Relaxed structures from a DFT study of an O vacancy near the interface of HfO2 on Si(001)

They can include metastable forms and reference structures, such as a clean host or a free molecule. Learned potentials proposed many of the starting structures, and made any amorphous part.

A periodic cell (H8Hf78O179Si208, charge +2), relaxed in HSE06:
473
Lattice="10.8885 10.8885 0 -10.8885 10.8885 0 -0.3885 -0.5417 31.6355" pbc="T T T"
O 1.326 9.354 0.169
O 1.334 20.243 0.178
O 1.189 4.142 0.279
O 1.2 15.047 0.293
Si -3.253 8.382 0.402
Si 7.641 8.382 0.397
Si 0.158 10.481 0.411
Si -5.529 10.705 0.44
Si 5.362 10.703 0.428
Si 0.163 21.368 0.417
Si 2.4 3.069 0.548
Si -0.025 5.179 0.646
Si 2.39 13.953 0.587
Si 2.383 8.222 0.699
Si -5.06 15.854 0.741
Si 5.831 15.855 0.737
Si -0.022 16.075 0.668
Si 2.387 19.109 0.713
Si -3.45 14.067 0.764
Si 7.435 14.064 0.761
Si 1.234 1.313 1.688
Si -1.565 9.481 1.702
Si 9.325 9.48 1.703
Si 1.221 12.196 1.701
Si -1.584 4.024 1.929
Si 3.967 4.098 1.932
Si -4.197 6.792 1.905
Si 6.693 6.794 1.9
Si -6.962 9.5 1.892
Si 3.924 9.5 1.88
Si -4.36 12.219 1.855
Si 6.527 12.216 1.852
Si -1.585 14.913 1.938
Si 3.971 14.991 1.942
Si 1.13 6.741 1.966
Si 1.133 17.635 1.983
Si -2.877 10.867 3.123
Si 8.012 10.868 3.12
Si -0.161 2.603 3.153
Si -5.606 8.122 3.24
Si -0.264 8.15 3.206
Si 5.28 8.125 3.233
Si -8.339 10.907 3.187
Si 2.551 10.903 3.187
Si -0.167 13.491 3.165
Si -0.265 19.043 3.214
Si 2.581 5.441 3.273
Si -2.837 5.469 3.299
Si -5.677 13.545 3.291
Si 5.217 13.544 3.292
Si 2.585 16.332 3.284
Si -2.84 16.361 3.301
Si 1.191 4.015 4.533
Si -4.223 9.513 4.534
Si 1.156 9.519 4.52
Si 6.664 9.514 4.53
Si 9.355 12.191 4.545
Si 1.192 14.903 4.537
Si 1.155 20.413 4.523
Si 3.908 6.804 4.623
Si -7.017 12.205 4.638
Si -1.538 12.189 4.551
Si 3.873 12.205 4.636
Si 6.63 14.949 4.574
Si -4.263 14.951 4.573
Si 3.911 17.694 4.632
Si -1.508 6.802 4.66
Si -1.51 17.693 4.663
Si -0.13 5.396 5.932
Si 2.517 8.168 5.922
Si -5.597 10.844 5.924
Si -0.188 10.847 5.927
Si 5.292 10.845 5.923
Si 10.699 10.851 5.928
Si -2.888 13.578 5.91
Si 8.005 13.577 5.909
Si -0.13 16.287 5.932
Si 2.516 19.059 5.924
Si 2.521 2.697 5.96
Si 5.268 5.415 5.951
Si -2.903 8.167 5.951
Si 7.983 8.17 5.951
Si 2.523 13.584 5.96
Si 5.271 16.301 5.954
Si 1.16 1.33 7.291
Si -1.521 4.049 7.268
Si 3.901 4.057 7.311
Si -4.257 6.791 7.29
Si 1.204 6.772 7.305
Si 6.629 6.795 7.288
Si -6.979 9.499 7.274
Si -1.537 9.503 7.315
Si 3.91 9.499 7.272
Si 9.351 9.505 7.315
Si -4.249 12.219 7.287
Si 1.161 12.217 7.289
Si 6.642 12.219 7.286
Si -1.521 14.939 7.265
Si 3.902 14.943 7.313
Si 1.204 17.662 7.305
Si -2.876 5.426 8.614
Si -5.636 8.132 8.644
Si 5.254 8.136 8.644
Si -8.34 10.863 8.619
Si 2.551 10.865 8.617
Si -0.178 13.589 8.646
Si -2.875 16.317 8.608
Si -0.18 2.7 8.651
Si 2.558 5.421 8.686
Si -0.177 8.129 8.66
Si -2.899 10.864 8.672
Si 7.99 10.866 8.675
Si -5.613 13.576 8.654
Si 5.277 13.575 8.656
Si 2.558 16.31 8.685
Si -0.177 19.018 8.659
Si -1.528 1.351 10.016
Si 1.178 4.046 10.027
Si -4.233 4.082 9.974
Si -6.955 6.776 10.038
Si -1.534 6.756 10.015
Si 3.936 6.778 10.035
Si -9.678 9.499 9.985
Si -4.289 9.492 10.01
Si 1.212 9.503 9.982
Si 6.601 9.495 10.015
Si -7.003 12.212 9.997
Si -1.528 12.241 10.01
Si 3.887 12.211 9.999
Si 1.18 14.935 10.025
Si -4.229 14.972 9.966
Si -1.535 17.645 10.012
Si -0.133 -0.013 11.336
Si -2.872 2.754 11.346
Si -2.945 8.09 11.347
Si 7.947 8.09 11.348
Si -0.132 10.882 11.331
Si -2.871 13.642 11.339
Si 2.542 2.676 11.383
Si -5.586 5.395 11.38
Si -0.167 5.413 11.398
Si 5.31 5.397 11.371
Si -8.329 8.149 11.365
Si 2.563 8.155 11.36
Si -5.664 10.855 11.367
Si 5.228 10.86 11.374
Si 2.544 13.567 11.383
Si -0.168 16.3 11.394
Si -1.538 9.494 12.571
Si 9.354 9.485 12.582
Si -4.311 12.318 12.609
Si 6.58 12.322 12.625
Si 3.94 4.029 12.705
Si 1.245 6.77 12.713
Si 3.934 14.914 12.72
Si 1.24 17.65 12.719
Si 1.195 1.324 12.78
Si -1.524 4.068 12.787
Si -4.261 6.733 12.796
Si 6.634 6.729 12.793
Si -7.006 9.49 12.776
Si 3.887 9.488 12.776
Si 1.196 12.219 12.779
Si -1.521 14.952 12.783
Si -2.907 10.934 13.789
Si 7.985 10.929 13.798
Si -0.198 8.152 13.937
Si -0.199 19.025 13.952
Si 2.654 5.411 14.076
Si -5.669 8.089 14.126
Si 5.226 8.084 14.125
Si -5.619 13.584 14.116
Si 5.278 13.597 14.137
Si 2.637 16.288 14.095
Si -0.124 2.731 14.152
Si -2.888 5.382 14.201
Si -8.344 10.861 14.18
Si 2.549 10.867 14.172
Si -0.125 13.619 14.158
Si -2.885 16.261 14.199
Si -4.215 9.602 15.139
Si 6.68 9.588 15.146
Si -1.652 1.332 15.275
Si -1.652 12.216 15.273
Si -1.415 6.782 15.4
Si -9.768 9.42 15.406
Si 1.126 9.428 15.393
Si -1.409 17.644 15.416
Si 1.316 4.096 15.494
Si -6.926 12.199 15.547
Si 3.976 12.182 15.549
Si 1.298 14.978 15.534
Si -4.295 4.056 15.612
Si -6.977 6.73 15.61
Si 3.936 6.719 15.613
Si -4.293 14.911 15.582
Si 8.122 8.342 16.42
Si -2.763 8.373 16.417
Si -0.548 10.618 16.52
Si 10.33 10.613 16.523
Si 2 7.633 16.613
Si 1.982 18.514 16.643
Si 0.359 5.883 16.68
Si -5.335 10.889 16.737
Si 5.567 10.867 16.751
Si -3.207 13.182 16.76
Si 7.679 13.191 16.757
Si 0.341 16.754 16.751
Si 2.918 2.975 16.875
Si 2.943 13.855 16.867
Si 5.15 5.197 17.089
Si -5.758 5.257 17.111
O -1.701 9.523 17.187
O 9.184 9.497 17.184
O -4.244 11.998 17.319
O 6.638 12.008 17.304
O -3.881 7.714 17.353
O 7.024 7.668 17.368
O 4.04 4.018 17.568
O 4.048 14.919 17.555
H -2.504 2.832 17.95
O -0.288 0.433 17.993
H 2.182 8.071 18.015
O -5.891 9.925 17.974
O 5.033 9.894 17.991
O -0.264 11.34 17.985
H -2.508 13.724 17.951
H 2.203 18.955 18.037
O 0.043 5.438 18.204
O 2.35 2.334 18.271
O 2.482 13.209 18.329
O 0.017 16.316 18.279
O 5.748 5.748 18.52
O -5.225 5.896 18.534
Hf 5.98 7.942 19.046
Hf -4.933 8.08 19.01
Hf 9.251 10.223 19.255
Hf -1.657 10.275 19.266
Hf 0.985 1.431 19.429
O -3.175 9.043 19.427
Hf 0.991 12.297 19.425
O 7.699 9.019 19.458
O -9.223 10.346 19.545
O 1.716 10.327 19.522
O 3.888 7.851 19.561
O -7.018 7.96 19.621
Hf 3.693 9.95 19.687
Hf -7.217 10.067 19.718
O -0.349 2.862 19.763
O -2.224 6.233 19.802
O -0.267 13.771 19.759
O -2.272 17.046 19.835
Hf -0.728 4.897 19.927
O -2.761 11.825 19.915
O 8.101 11.775 19.854
O 5.809 14.418 19.905
O 4.552 11.864 19.992
O -6.547 11.99 19.973
Hf 3.957 13.922 19.999
Hf -0.723 15.77 20.03
O -4.897 13.897 20.087
Hf -6.945 14.076 20.223
O -0.773 8.81 20.277
O -0.758 19.645 20.271
Hf -3.949 5.105 20.371
O 2.468 4.58 20.483
O 3.101 15.658 20.53
Hf -4.039 15.824 20.461
O -5.41 9.769 20.64
O -2.382 3.86 20.652
O 6.563 7.083 20.748
O -4.363 7.154 20.7
O 5.435 9.524 20.688
O -2.333 14.684 20.704
O -0.424 0.404 20.761
O -0.348 11.308 20.751
Hf -4.609 11.807 20.801
Hf 6.386 11.376 20.873
O 4.814 5.052 21.039
O 2.166 12.956 20.985
O 2.064 1.998 21.053
Hf 3.277 6.568 21.106
Hf -2.442 18.686 21.14
Hf -2.49 7.931 21.172
Hf 3.225 17.678 21.188
Hf -1.711 2.057 21.321
Hf -1.628 12.912 21.415
O 0.332 5.285 21.546
Hf 0.859 9.592 21.466
Hf -10.072 9.659 21.471
O 0.647 16.178 21.453
O 1.497 7.655 21.559
O -7.975 10.113 21.642
O 2.953 10.087 21.612
O 1.506 18.614 21.614
O -3.277 9.941 21.899
O 7.56 9.906 21.92
O 7.266 12.779 22.098
O -3.529 12.82 22.229
O 4.136 13.812 22.199
Hf 1.64 3.806 22.301
O 4.403 7.549 22.35
O -6.436 7.698 22.322
O -6.894 13.808 22.258
Hf 1.865 14.689 22.302
O -4.296 5.076 22.355
O -1.819 6.339 22.396
O -1.646 17.139 22.359
O -0.102 13.737 22.523
O -3.987 15.832 22.499
O -0.271 2.806 22.554
O 5.286 11.234 22.703
O -5.652 11.41 22.66
Hf 3.282 11.719 22.743
O -0.753 8.735 22.791
Hf 5.677 8.945 22.819
Hf -5.183 9.162 22.782
Hf -7.701 11.786 22.754
O -0.734 19.58 22.802
O 2.997 5.43 22.921
Hf 0.117 6.772 22.996
O 3.204 16.307 22.971
Hf 0.212 17.626 23.019
O 7.479 7.913 23.208
O -3.476 8 23.231
Hf -5.893 15.47 23.224
O -9.888 10.632 23.278
O 1.105 10.638 23.254
O 9.129 11.642 23.421
O -1.554 11.668 23.366
Hf 5.063 15.234 23.459
O 1.988 2.248 23.676
Hf 8.626 9.695 23.742
Hf -2.263 9.811 23.723
O 2.136 13.141 23.656
Hf -3.099 6.049 24.013
O 0.955 15.915 24.042
Hf -3.013 16.854 24.024
Hf 0.155 1.476 24.101
O 0.842 5.054 24.053
Hf 6.9 12.3 24.07
Hf -4.168 12.413 24.115
Hf 0.283 12.389 24.07
O 1.611 7.752 24.319
O -4.203 10.38 24.416
O 6.342 14.141 24.441
O -4.964 14.164 24.401
O 1.677 18.575 24.362
O 5.785 6.001 24.521
O 6.722 10.305 24.509
O -7.598 10.632 24.478
O 3.335 10.633 24.483
O -5.15 5.964 24.588
O -0.962 6.682 24.818
O -5.906 8.608 24.771
O 4.973 8.569 24.766
O -0.922 17.51 24.818
Hf 2.591 6.026 24.945
Hf 2.687 16.848 24.983
O 3.66 4.293 25.084
O -2.327 4.481 25.204
O 3.751 15.031 25.193
O -2.311 15.287 25.207
Hf -9.232 9.57 25.283
Hf 1.679 9.588 25.275
O 0.241 2.862 25.536
O 5.162 12.266 25.536
O 0.311 13.75 25.542
O -5.802 12.241 25.603
O -2.012 9.634 25.699
O 8.937 9.598 25.697
O -2.926 12.409 25.747
Hf -0.378 4.813 25.768
O -3.227 7.091 25.799
O -10.162 11.289 25.791
O 0.763 11.306 25.783
O 8.07 12.363 25.778
Hf -0.329 15.675 25.774
O -3.202 17.943 25.817
Hf -6.126 10.287 25.917
Hf 4.836 10.295 25.88
Hf 5.704 7.239 26.135
Hf -5.193 7.288 26.137
Hf -6.51 13.926 26.402
O 1.406 5.697 26.536
O -7.206 6.832 26.514
O 3.667 6.843 26.475
Hf -1.453 7.789 26.559
Hf 4.357 13.76 26.607
O 1.453 16.523 26.551
Hf -1.442 18.641 26.586
O 0.364 8.727 26.718
O 0.377 19.573 26.73
Hf -3.11 3.281 26.787
O -7.836 9.507 26.789
O 3.095 9.521 26.769
Hf -3.071 14.168 26.866
O 5.906 15.015 26.937
O -4.924 15.075 26.901
O -4.653 9.211 27.053
O 6.233 9.179 27.051
O 2.515 2.71 27.344
O -1.126 3.389 27.334
Hf -2.869 10.742 27.324
Hf 8.049 10.752 27.305
O -1.088 14.269 27.339
Hf 0.485 1.829 27.361
Hf 0.482 12.706 27.381
O 2.48 13.57 27.439
O -0.996 6.004 27.495
O -0.97 16.856 27.493
O -1.048 0.49 27.881
O 4.514 11.279 27.907
O -1.053 11.378 27.862
O -6.374 11.192 27.957
O -3.763 12.576 28.028
O 7.096 12.575 27.988
O -4.745 6.732 28.124
Hf 2.352 6.665 28.123
O 6.14 6.718 28.128
Hf 2.355 17.544 28.148
O -1.968 8.906 28.204
O 8.931 8.887 28.204
O 1.444 11.107 28.548
O -9.441 11.105 28.552
O -3.056 4.317 28.703
O 3.693 5.272 28.665
Hf -0.054 9.725 28.711
O -3.042 15.2 28.744
O 3.67 16.148 28.711
Hf -0.05 20.61 28.718
Hf -7.752 9.934 28.835
Hf 3.149 9.946 28.785
O -6.131 13.829 28.761
O 4.744 13.815 28.826
Hf -5.015 4.879 28.897
Hf -5.028 15.756 28.904
Hf -0.818 4.625 29.005
O -9.232 8.462 29.003
O 1.671 8.476 28.976
Hf -0.814 15.505 29.038
O 0.525 2.985 29.072
O 0.495 13.863 29.122
Hf 2.497 3.623 29.166
O 1.211 5.366 29.163
O -6.512 8.424 29.226
Hf -4.526 8.479 29.213
O 4.392 8.453 29.216
Hf 6.374 8.473 29.198
O -3.938 10.435 29.195
O 6.963 10.433 29.173
Hf 2.456 14.519 29.244
O 1.19 16.26 29.195
Hf -5.231 12.047 29.288
Hf 5.687 12.04 29.303
O -3.399 7.365 30.509
O 7.495 7.361 30.505
O -0.664 10.248 30.525
O 10.225 10.239 30.53
O -6.451 10.842 30.645
O 4.457 10.845 30.629
O -8.121 13.321 30.745
O -5.493 4.851 30.811
O 2.755 13.299 30.785
O -5.513 15.731 30.811
O -1.11 5.096 30.901
H -3.642 13.191 30.913
H 7.238 13.185 30.906
O -1.11 15.997 30.926
H 2.644 7.01 31.174
H 2.649 17.893 31.191
O -4.808 9.012 31.58
O 6.09 9.014 31.574

A periodic cell (H8Hf78O179Si208, charge +1, net moment 1 μB), relaxed in HSE06:
473
Lattice="10.8885 10.8885 0 -10.8885 10.8885 0 -0.3885 -0.5417 31.6355" pbc="T T T"
O 1.333 9.353 0.177
O 1.34 20.244 0.181
O 1.189 4.139 0.293
O 1.194 15.035 0.301
Si -3.25 8.388 0.4
Si 7.644 8.388 0.4
Si 0.165 10.482 0.409
Si -5.522 10.714 0.444
Si 5.371 10.714 0.436
Si 0.167 21.368 0.412
Si 2.404 3.07 0.551
Si 2.4 13.957 0.571
Si -0.021 5.182 0.653
Si 2.391 8.223 0.706
Si -5.054 15.855 0.743
Si 5.834 15.856 0.733
Si -0.019 16.075 0.664
Si 2.394 19.111 0.713
Si -3.445 14.068 0.769
Si 7.442 14.067 0.764
Si 1.236 1.313 1.688
Si -1.56 9.482 1.701
Si 9.331 9.482 1.704
Si 1.231 12.199 1.694
Si -1.583 4.028 1.934
Si 3.972 4.099 1.935
Si -4.194 6.794 1.901
Si 6.697 6.797 1.902
Si -6.957 9.505 1.893
Si 3.931 9.505 1.884
Si -4.354 12.223 1.865
Si 6.534 12.223 1.861
Si -1.582 14.918 1.94
Si 3.975 14.991 1.939
Si 1.135 6.744 1.971
Si 1.137 17.635 1.98
Si -2.872 10.868 3.125
Si 8.017 10.869 3.123
Si -0.159 2.604 3.154
Si -5.604 8.123 3.239
Si 5.284 8.126 3.235
Si -0.261 8.152 3.208
Si -8.337 10.907 3.188
Si 2.553 10.905 3.187
Si -0.161 13.492 3.159
Si -0.262 19.043 3.213
Si 2.585 5.441 3.276
Si -2.839 5.472 3.301
Si -5.674 13.547 3.296
Si 5.218 13.547 3.296
Si 2.588 16.331 3.282
Si -2.838 16.363 3.304
Si 1.193 4.015 4.534
Si -4.22 9.513 4.533
Si 1.158 9.522 4.521
Si 6.667 9.515 4.531
Si 9.357 12.193 4.548
Si 1.194 14.904 4.536
Si 1.157 20.412 4.524
Si 3.911 6.806 4.625
Si -7.016 12.206 4.639
Si -1.532 12.191 4.55
Si 3.873 12.206 4.637
Si -4.261 14.954 4.577
Si 6.63 14.952 4.577
Si 3.912 17.694 4.631
Si -1.507 6.805 4.66
Si -1.508 17.694 4.664
Si -0.13 5.397 5.931
Si 2.518 8.169 5.923
Si -5.596 10.844 5.923
Si -0.187 10.849 5.929
Si 5.293 10.845 5.923
Si 10.7 10.851 5.93
Si -2.885 13.578 5.91
Si 8.005 13.577 5.91
Si -0.129 16.286 5.932
Si 2.517 19.058 5.925
Si 2.521 2.697 5.962
Si 5.268 5.417 5.954
Si -2.903 8.168 5.953
Si 7.984 8.171 5.953
Si 2.524 13.585 5.961
Si 5.27 16.303 5.956
Si 1.16 1.33 7.292
Si -1.521 4.05 7.268
Si 3.9 4.058 7.312
Si -4.257 6.793 7.292
Si 1.203 6.773 7.304
Si 6.63 6.796 7.29
Si -6.979 9.499 7.275
Si -1.536 9.504 7.316
Si 3.91 9.5 7.272
Si 9.351 9.506 7.317
Si -4.248 12.219 7.286
Si 1.162 12.219 7.29
Si 6.641 12.219 7.287
Si -1.521 14.939 7.266
Si 3.902 14.944 7.314
Si 1.203 17.661 7.306
Si -2.876 5.425 8.614
Si -5.636 8.133 8.644
Si 5.253 8.137 8.646
Si -8.34 10.863 8.62
Si 2.55 10.864 8.618
Si -0.179 13.589 8.647
Si -2.876 16.316 8.61
Si -0.181 2.7 8.65
Si 2.556 5.421 8.687
Si -0.177 8.129 8.66
Si -2.899 10.864 8.673
Si 7.989 10.865 8.676
Si -5.614 13.576 8.654
Si 5.276 13.574 8.657
Si 2.557 16.309 8.686
Si -0.179 19.017 8.66
Si -1.531 1.352 10.016
Si 1.176 4.046 10.028
Si -4.233 4.081 9.973
Si -6.956 6.775 10.038
Si -1.536 6.756 10.015
Si 3.932 6.778 10.035
Si -9.679 9.499 9.985
Si -4.29 9.492 10.011
Si 1.211 9.502 9.982
Si 6.599 9.495 10.016
Si -7.005 12.213 9.997
Si -1.529 12.241 10.01
Si 3.886 12.21 10.001
Si 1.179 14.933 10.028
Si -4.233 14.971 9.967
Si -1.537 17.644 10.014
Si -0.136 -0.011 11.334
Si -2.876 2.752 11.347
Si -2.946 8.089 11.347
Si 7.943 8.089 11.349
Si -0.134 10.881 11.331
Si -2.875 13.641 11.338
Si 2.539 2.676 11.384
Si -5.587 5.394 11.378
Si -0.17 5.412 11.398
Si 5.303 5.396 11.372
Si -8.331 8.148 11.364
Si 2.56 8.154 11.361
Si -5.666 10.856 11.367
Si 5.225 10.858 11.378
Si 2.542 13.564 11.385
Si -0.17 16.299 11.395
Si -1.54 9.493 12.572
Si 9.35 9.487 12.578
Si -4.313 12.317 12.61
Si 6.576 12.321 12.627
Si 3.933 4.029 12.709
Si 1.24 6.769 12.713
Si 3.935 14.912 12.719
Si 1.238 17.649 12.718
Si 1.19 1.325 12.781
Si -1.529 4.066 12.787
Si -4.264 6.732 12.794
Si 6.626 6.729 12.794
Si -7.009 9.492 12.773
Si 3.883 9.487 12.78
Si 1.193 12.213 12.78
Si -1.526 14.95 12.781
Si -2.909 10.932 13.791
Si 7.98 10.925 13.798
Si -0.202 8.15 13.937
Si -0.201 19.03 13.946
Si 2.642 5.408 14.082
Si -5.671 8.092 14.12
Si 5.218 8.081 14.13
Si -5.622 13.583 14.117
Si 5.275 13.596 14.141
Si 2.637 16.285 14.09
Si -0.131 2.728 14.154
Si -2.896 5.378 14.201
Si -8.348 10.861 14.179
Si 2.545 10.863 14.179
Si -0.13 13.614 14.154
Si -2.892 16.26 14.194
Si -4.218 9.6 15.139
Si 6.675 9.585 15.147
Si -1.661 1.33 15.276
Si -1.652 12.211 15.275
Si -1.423 6.78 15.394
Si -9.774 9.422 15.406
Si 1.12 9.42 15.398
Si -1.417 17.65 15.402
Si 1.302 4.096 15.502
Si -6.931 12.198 15.546
Si 1.296 14.969 15.522
Si -4.301 4.056 15.618
Si -6.978 6.734 15.599
Si 3.924 6.715 15.618
Si 3.97 12.184 15.554
Si -4.297 14.911 15.582
Si 8.118 8.342 16.422
Si -2.773 8.365 16.419
Si -0.556 10.607 16.528
Si 10.323 10.613 16.527
Si 1.984 7.62 16.624
Si 1.979 18.511 16.632
Si 0.33 5.874 16.697
Si -5.34 10.888 16.736
Si 0.337 16.753 16.718
Si 5.56 10.865 16.753
Si -3.208 13.182 16.757
Si 7.674 13.19 16.763
Si 2.906 2.968 16.876
Si 2.931 13.854 16.877
Si 5.142 5.191 17.092
Si 5.116 16.153 17.107
O -1.707 9.51 17.186
O 9.182 9.493 17.183
O -3.894 7.696 17.342
O -4.25 12.002 17.308
O 6.637 12.001 17.299
O 7.021 7.66 17.364
O 4.02 14.943 17.523
O 4.03 4.011 17.561
H -2.499 2.824 17.949
H -2.509 13.721 17.949
O -0.294 0.433 17.993
H 2.173 8.066 18.022
O -5.892 9.924 17.968
O 5.027 9.888 17.985
O -0.271 11.324 17.989
H 2.197 18.934 18.033
O -0.03 5.434 18.21
O 0 16.311 18.237
O 2.331 2.323 18.263
O 2.477 13.198 18.33
O 5.742 5.741 18.518
O -5.262 5.898 18.537
Hf 5.981 7.942 19.05
Hf -4.936 8.074 19.013
Hf 9.252 10.22 19.264
Hf -1.658 10.259 19.279
Hf 0.974 1.426 19.444
O -3.178 9.033 19.412
Hf 1.002 12.28 19.431
O 7.701 9.013 19.454
O -9.227 10.334 19.541
O 1.704 10.302 19.519
O 3.891 7.841 19.557
O -7.006 7.961 19.606
Hf 3.684 9.943 19.692
Hf -7.221 10.058 19.721
O -0.353 2.864 19.773
O -2.309 6.219 19.83
O -0.262 13.752 19.759
O 5.832 14.331 19.837
O -2.273 17.042 19.846
Hf -0.8 4.894 19.947
O -2.771 11.815 19.904
O 8.096 11.767 19.859
O 4.523 11.853 19.991
O -6.55 11.988 19.962
Hf -0.734 15.752 19.986
O -4.898 13.896 20.076
Hf 3.961 13.926 20.064
Hf -6.943 14.073 20.227
O -0.782 8.788 20.296
O -0.76 19.633 20.268
Hf -4.066 5.087 20.422
O 2.479 4.582 20.482
O 2.829 15.538 20.5
Hf -4.036 15.822 20.468
O -2.426 3.835 20.636
O -5.407 9.777 20.636
O 6.559 7.076 20.746
O -4.396 7.191 20.736
O 5.438 9.525 20.677
O -0.362 11.29 20.75
O -2.339 14.67 20.68
O -0.423 0.394 20.763
Hf -4.616 11.806 20.795
Hf 6.366 11.392 20.869
O 2.071 2.006 21.049
O 4.819 5.047 21.047
O 2.146 12.864 21.018
Hf 3.287 6.566 21.108
Hf -2.511 7.906 21.169
Hf 3.315 17.602 21.164
Hf -2.453 18.694 21.152
Hf -1.729 2.057 21.323
Hf -1.635 12.901 21.403
O 0.325 5.276 21.533
Hf -10.058 9.618 21.469
Hf 0.86 9.588 21.469
O 0.518 16.174 21.478
O 1.504 7.647 21.559
O -7.978 10.124 21.638
O 2.957 10.056 21.613
O 1.534 18.577 21.601
O -3.261 9.932 21.894
O 7.546 9.914 21.917
O 7.25 12.776 22.105
O -3.533 12.821 22.221
O 4.12 13.806 22.172
Hf 1.627 3.807 22.284
O -6.471 7.73 22.348
O -6.874 13.794 22.257
Hf 1.805 14.696 22.262
O -1.766 6.378 22.401
O 4.405 7.552 22.352
O -1.695 17.172 22.393
O -0.273 2.808 22.549
O -4.062 5.013 22.453
O -0.126 13.729 22.519
O -3.986 15.818 22.506
O 5.261 11.241 22.695
O -5.647 11.402 22.659
Hf 3.246 11.724 22.73
O -0.697 8.763 22.837
Hf 5.658 8.969 22.826
Hf -5.173 9.152 22.773
Hf -7.695 11.785 22.753
O -0.754 19.59 22.791
O 2.998 5.423 22.922
O 3.138 16.318 22.936
Hf 0.144 6.777 22.992
Hf 0.196 17.636 22.999
O 7.449 7.933 23.222
O -3.458 7.999 23.241
O 1.129 10.67 23.235
Hf -5.891 15.457 23.226
O -9.886 10.617 23.283
Hf 5.065 15.353 23.316
O -1.562 11.668 23.37
O 9.136 11.652 23.416
O 1.987 2.249 23.664
Hf 8.607 9.721 23.737
Hf -2.25 9.802 23.72
O 2.126 13.16 23.652
Hf -3.056 6.043 24.016
O 0.926 15.93 24.038
Hf -3.022 16.867 24.026
Hf 0.156 1.472 24.086
O 0.846 5.053 24.053
Hf 6.84 12.334 24.073
Hf -4.152 12.405 24.112
Hf 0.282 12.396 24.065
O 1.631 7.748 24.33
O -4.195 10.38 24.416
O 6.177 14.135 24.4
O -4.962 14.153 24.412
O 1.652 18.6 24.35
O -5.14 5.998 24.544
O 5.771 5.997 24.523
O 6.699 10.322 24.505
O -7.595 10.641 24.483
O 3.33 10.627 24.49
O -0.954 6.672 24.827
O -5.897 8.613 24.771
O 4.965 8.564 24.774
O -0.93 17.524 24.825
Hf 2.599 6.014 24.945
Hf 2.664 16.87 24.954
O 3.661 4.279 25.083
O 3.73 15.098 25.125
O -2.33 4.454 25.213
O -2.315 15.293 25.212
Hf -9.234 9.58 25.268
Hf 1.681 9.587 25.273
O 0.236 2.858 25.53
O 0.304 13.756 25.537
O -5.784 12.232 25.607
O 5.14 12.252 25.564
O -2.013 9.627 25.702
O 8.92 9.604 25.696
Hf -0.375 4.809 25.767
O -3.221 7.072 25.832
O -10.162 11.295 25.789
O 0.757 11.304 25.775
O -2.914 12.41 25.751
O 8.028 12.384 25.773
Hf -0.334 15.685 25.765
O -3.209 17.938 25.83
Hf -6.118 10.282 25.913
Hf 4.823 10.288 25.891
Hf 5.7 7.235 26.135
Hf -5.191 7.278 26.119
Hf -6.496 13.918 26.396
O 1.411 5.681 26.54
O -7.21 6.84 26.494
O 3.668 6.829 26.484
Hf 4.37 13.839 26.494
O 1.448 16.537 26.539
Hf -1.454 7.783 26.565
Hf -1.446 18.647 26.577
O 0.365 8.727 26.724
O 0.371 19.588 26.73
Hf -3.092 3.285 26.819
O -7.834 9.506 26.786
O 3.084 9.501 26.777
Hf -3.065 14.171 26.866
O 5.932 15.045 26.918
O -4.922 15.075 26.904
O -4.651 9.209 27.055
O 6.235 9.172 27.054
O 2.524 2.705 27.338
O -1.109 3.39 27.346
Hf -2.862 10.746 27.318
Hf 8.042 10.755 27.304
O -1.083 14.271 27.343
Hf 0.492 1.83 27.354
Hf 0.496 12.709 27.364
O 2.508 13.576 27.385
O -0.985 6 27.504
O -0.965 16.865 27.497
O -1.048 0.493 27.871
O 4.525 11.225 27.925
O -1.046 11.382 27.858
O -6.372 11.194 27.957
O -3.76 12.579 28.027
O 7.116 12.581 28.011
O -4.754 6.733 28.124
Hf 2.352 6.659 28.122
O 6.137 6.717 28.134
Hf 2.356 17.548 28.124
O -1.964 8.908 28.208
O 8.928 8.893 28.203
O -9.442 11.107 28.549
O 1.453 11.106 28.543
O -3.051 4.32 28.721
O 3.695 5.273 28.675
Hf -0.05 9.726 28.7
O -3.038 15.201 28.744
O 3.685 16.158 28.684
Hf -0.052 20.612 28.704
Hf -7.755 9.932 28.818
Hf 3.147 9.932 28.791
O -6.131 13.829 28.766
O 4.743 13.821 28.788
Hf -5.016 4.881 28.891
Hf -5.021 15.756 28.903
Hf -0.797 4.625 29.013
O -9.231 8.459 28.994
O 1.668 8.465 28.983
Hf -0.787 15.506 29.028
O 0.539 2.98 29.076
O 0.53 13.862 29.1
Hf 2.511 3.616 29.162
O 1.218 5.361 29.172
O -6.505 8.439 29.241
Hf -4.524 8.48 29.199
O 4.398 8.451 29.24
Hf 6.378 8.476 29.193
O -3.933 10.437 29.192
O 6.963 10.435 29.174
Hf 2.498 14.51 29.198
O 1.213 16.252 29.183
Hf -5.228 12.045 29.284
Hf 5.674 12.043 29.285
O -3.401 7.369 30.509
O 7.498 7.369 30.509
O -0.654 10.246 30.523
O 10.229 10.235 30.526
O 4.464 10.861 30.647
O -6.438 10.859 30.657
O -5.505 4.842 30.806
O -8.116 13.325 30.752
O 2.769 13.318 30.772
O -5.506 15.728 30.814
O -1.104 5.1 30.909
H -3.63 13.189 30.922
H 7.254 13.186 30.916
O -1.098 15.994 30.919
H 2.652 7.007 31.184
H 2.657 17.893 31.193
O -4.8 9.022 31.596
O 6.098 9.025 31.592
